Relaxed point defects in Mg3HgS4 (P-43m)

Each is one defect in a periodic cell, named by the atoms that it adds and removes. Nearby atoms may have rearranged, and its site needn't be the most stable one. Unless it was free, the lattice is the bulk crystal's, which may come from another functional.

One interstitial O atom (Hg6Mg18OS24, charge +2), loosely relaxed in HSE06:
49
Lattice="-5.7237 -5.7237 5.7237 -5.7237 5.7237 5.7237 -5.7237 0 -11.4475" pbc="T T T"
S -7.228 1.543 -7.279
Mg -8.635 -2.79 -5.854
Mg -8.593 2.813 -5.659
Hg -6.053 0.293 -5.509
S -10.188 -4.027 -4.444
S -7.197 -1.536 -4.326
S -9.987 1.34 -4.319
O -7.4 3.42 -4.13
Mg -11.475 2.794 -3.127
Mg -11.637 -2.699 -3.016
Mg -8.615 -0.107 -2.91
Mg -2.836 -0.018 -2.924
Mg -5.803 2.685 -2.902
Mg -5.707 -2.803 -2.849
Mg -8.985 -4.913 -2.673
S -9.531 4.097 -1.88
S -12.919 1.551 -1.57
S -10.043 -1.555 -1.517
S -4.203 -1.458 -1.525
S -7.214 1.299 -1.501
S -7.183 -4.079 -1.389
S -15.608 -1.459 -1.426
Hg -11.102 0.367 -0.379
Hg -5.617 -0.041 0.024
Mg -8.373 2.78 0.019
Mg -8.56 -2.726 0.075
S -9.951 -4.258 1.402
S -1.476 -1.427 1.423
S -4.232 1.548 1.425
S -9.961 1.552 1.446
S -7.134 4.269 1.442
S -7.193 -1.383 1.502
Mg -5.743 -2.84 2.797
S -13.469 -1.306 2.799
Mg -2.886 0.044 2.771
Mg -8.59 0.048 2.859
Mg -5.663 2.905 2.864
S -7.245 -4.205 4.147
S -10.057 -1.491 4.07
S -4.25 -1.436 4.122
S -7.214 1.555 4.185
Hg -5.83 5.702 5.544
Mg -8.656 -2.824 5.592
Hg -5.785 -0.025 5.552
Hg -11.352 -0.036 5.679
Mg -8.585 2.885 5.693
S -7.343 -1.372 7.057
S -9.99 1.517 7.148
Mg -8.639 0.044 8.532

One interstitial O atom (Hg6Mg18OS24, charge +1, atomic moments summing to 0.7 μB), loosely relaxed in HSE06:
49
Lattice="-5.7237 -5.7237 5.7237 -5.7237 5.7237 5.7237 -5.7237 0 -11.4475" pbc="T T T"
S -7.203 -1.48 -9.96
S -7.093 1.533 -7.287
Mg -8.68 -2.633 -5.71
Hg -5.757 0.044 -5.689
Mg -8.534 2.821 -5.748
S -9.636 -4.886 -4.485
O -10.043 -3.368 -4.263
S -9.963 1.51 -4.252
S -7.228 -1.416 -4.201
Mg -11.379 -2.673 -2.883
Mg -2.912 0.033 -2.878
Mg -14.309 0.064 -2.852
Mg -5.757 -2.832 -2.836
Mg -8.584 0.081 -2.817
Mg -11.448 2.842 -2.834
S -4.26 -1.452 -1.473
S -7.24 -4.215 -1.442
S -9.967 -1.375 -1.423
S -7.207 1.545 -1.437
S -13.014 1.578 -1.415
S -10.028 4.162 -1.345
Mg -8.615 -2.808 0.03
Hg -5.754 0.007 -0.012
Hg -11.491 0.101 0.011
Mg -8.601 2.825 0.11
S -4.235 1.48 1.434
S -9.987 -4.212 1.478
S -12.921 -1.49 1.474
S -7.224 -1.44 1.495
S -7.214 4.283 1.505
S -10.016 1.481 1.551
Mg -5.727 -2.806 2.842
Mg -2.836 0.079 2.835
Mg -5.735 2.817 2.786
Mg -11.434 -2.853 2.883
Mg -8.604 0.017 2.893
Mg -14.135 -0.281 3.191
S -7.219 -4.2 4.232
S -4.276 -1.364 4.188
S -7.232 1.539 4.235
S -4.199 4.161 4.155
S -9.982 -1.454 4.268
Hg -6.034 5.358 5.315
Hg -5.752 0.088 5.702
Mg -8.64 2.865 5.727
Mg -8.595 -2.812 5.75
Hg -11.444 0.016 5.752
S -7.206 -1.4 7.196
S -9.993 1.505 7.221

One interstitial O atom (Hg6Mg18OS24), loosely relaxed in HSE06:
49
Lattice="-5.7237 -5.7237 5.7237 -5.7237 5.7237 5.7237 -5.7237 0 -11.4475" pbc="T T T"
Mg -8.557 0.034 -8.609
S -7.101 1.516 -7.296
Mg -8.54 2.82 -5.77
Hg -5.722 0.027 -5.732
Mg -8.702 -2.74 -5.622
S -9.702 -4.782 -4.514
S -9.955 1.498 -4.266
O -10.111 -3.178 -4.242
S -7.192 -1.41 -4.22
Mg -5.75 -2.83 -2.851
Mg -11.418 -2.653 -2.905
Mg -11.437 2.859 -2.864
Mg -8.593 0.041 -2.835
Mg -2.862 0.018 -2.846
Mg -14.344 0.084 -2.816
Mg -5.705 2.838 -2.846
S -7.228 -4.211 -1.452
S -4.252 -1.465 -1.476
S -9.983 -1.375 -1.406
S -7.207 1.507 -1.445
S -12.979 1.595 -1.45
S -9.974 4.195 -1.418
Mg -8.618 -2.815 0.02
Hg -5.737 -0.01 -0.002
Hg -11.554 0.095 0.007
Mg -8.604 2.832 0.067
S -9.956 -4.24 1.486
S -12.898 -1.538 1.469
S -7.223 -1.455 1.499
S -10.013 1.483 1.525
S -4.24 1.472 1.454
S -7.214 4.253 1.498
Mg -5.73 2.83 2.827
Mg -5.736 -2.818 2.878
Mg -8.616 0.01 2.878
Mg -14.183 -0.156 3.017
S -4.252 -1.405 4.213
S -7.232 1.503 4.231
S -4.215 4.174 4.181
S -7.204 -4.221 4.27
S -9.986 -1.471 4.262
Hg -5.859 5.531 5.579
Hg -11.461 0.002 5.744
Hg -5.741 0.029 5.705
Mg -8.63 2.844 5.72
Mg -8.591 -2.825 5.752
S -7.27 -1.362 7.2
S -10.021 1.504 7.216
S -7.243 4.199 7.205

One interstitial O atom (Hg6Mg18OS24, charge -1, atomic moments summing to 0.8 μB), loosely relaxed in HSE06:
49
Lattice="-5.7237 -5.7237 5.7237 -5.7237 5.7237 5.7237 -5.7237 0 -11.4475" pbc="T T T"
S -7.252 1.448 -7.242
S -9.872 -1.632 -7.135
Hg -5.647 -0.032 -5.851
Hg -11.36 -0.132 -5.769
Mg -8.619 2.807 -5.767
Mg -8.337 -3.109 -5.499
S -7.211 -1.274 -4.267
S -10.004 1.473 -4.279
S -10.181 -4.215 -4.246
Mg -2.933 -0.076 -2.881
Mg -5.721 2.809 -2.864
Mg -11.412 2.933 -2.932
Mg -11.531 -2.816 -2.829
Mg -8.628 0.053 -2.84
S -4.334 -1.636 -1.609
S -12.881 1.475 -1.642
S -9.863 4.33 -1.63
S -7.185 1.465 -1.462
S -10.038 -1.42 -1.43
S -7.256 -4.208 -1.301
Hg -5.685 -0.138 -0.098
Mg -8.569 2.921 -0.086
Hg -0.062 -0.012 -0.031
Mg -8.637 -2.804 0.075
Hg -11.545 0.097 0.076
S -12.915 -1.618 1.428
S -9.828 1.471 1.422
S -9.983 -4.271 1.477
S -7.173 -1.482 1.527
S -4.278 1.403 1.46
O -12.927 1.467 1.452
S -7.207 4.206 1.49
Mg -14.076 0.251 2.591
Mg -11.709 2.612 2.588
Mg -5.718 -2.893 2.911
Mg -2.904 -0.076 2.875
Mg -8.555 -0.007 2.88
Mg -5.733 2.809 2.851
S -7.283 -4.282 4.203
S -9.992 -1.482 4.236
S -4.264 4.24 4.222
S -7.169 1.433 4.277
Mg -8.631 -2.907 5.718
Hg -11.476 -0.013 5.741
Mg -8.64 2.822 5.667
S -7.266 4.216 7.147
S -7.255 -1.491 7.16
S -9.99 1.472 7.203
Mg -8.605 -0.01 8.54

One interstitial O atom (Hg6Mg18OS24, charge -2), loosely relaxed in HSE06:
49
Lattice="-5.7237 -5.7237 5.7237 -5.7237 5.7237 5.7237 -5.7237 0 -11.4475" pbc="T T T"
S -7.269 1.457 -7.248
S -9.877 -1.63 -7.127
Hg -5.646 -0.037 -5.862
Hg -11.354 -0.146 -5.746
Mg -8.615 2.805 -5.742
Mg -8.294 -3.151 -5.435
S -10.237 -4.218 -4.261
S -7.204 -1.215 -4.274
S -10.024 1.474 -4.271
Mg -2.943 -0.079 -2.89
Mg -5.734 2.808 -2.867
Mg -11.431 2.946 -2.925
Mg -11.533 -2.813 -2.826
Mg -8.629 0.062 -2.833
S -12.899 1.502 -1.683
S -4.338 -1.631 -1.607
S -9.855 4.341 -1.634
S -10.013 -1.443 -1.455
S -7.18 1.467 -1.439
S -7.243 -4.209 -1.256
Hg -5.694 -0.15 -0.102
Mg -8.574 2.925 -0.065
Hg -0.072 -0.003 -0.041
Mg -8.636 -2.797 0.074
Hg -11.552 0.102 0.078
S -12.928 -1.665 1.447
S -1.56 -1.495 1.408
S -9.785 1.492 1.442
S -9.98 -4.262 1.479
S -7.171 -1.475 1.544
S -4.284 1.403 1.464
O -12.938 1.461 1.454
S -7.189 4.214 1.503
Mg -14.037 0.303 2.547
Mg -11.773 2.567 2.533
Mg -5.714 -2.888 2.914
Mg -2.91 -0.077 2.881
Mg -8.557 0.019 2.88
Mg -5.736 2.805 2.863
S -7.297 -4.276 4.188
S -9.986 -1.484 4.239
S -4.266 4.234 4.223
S -7.161 1.432 4.301
Mg -8.637 -2.91 5.718
Hg -11.476 -0.007 5.741
Mg -8.65 2.825 5.666
S -7.276 -1.492 7.164
S -9.992 1.475 7.207
Mg -8.599 0.009 8.554
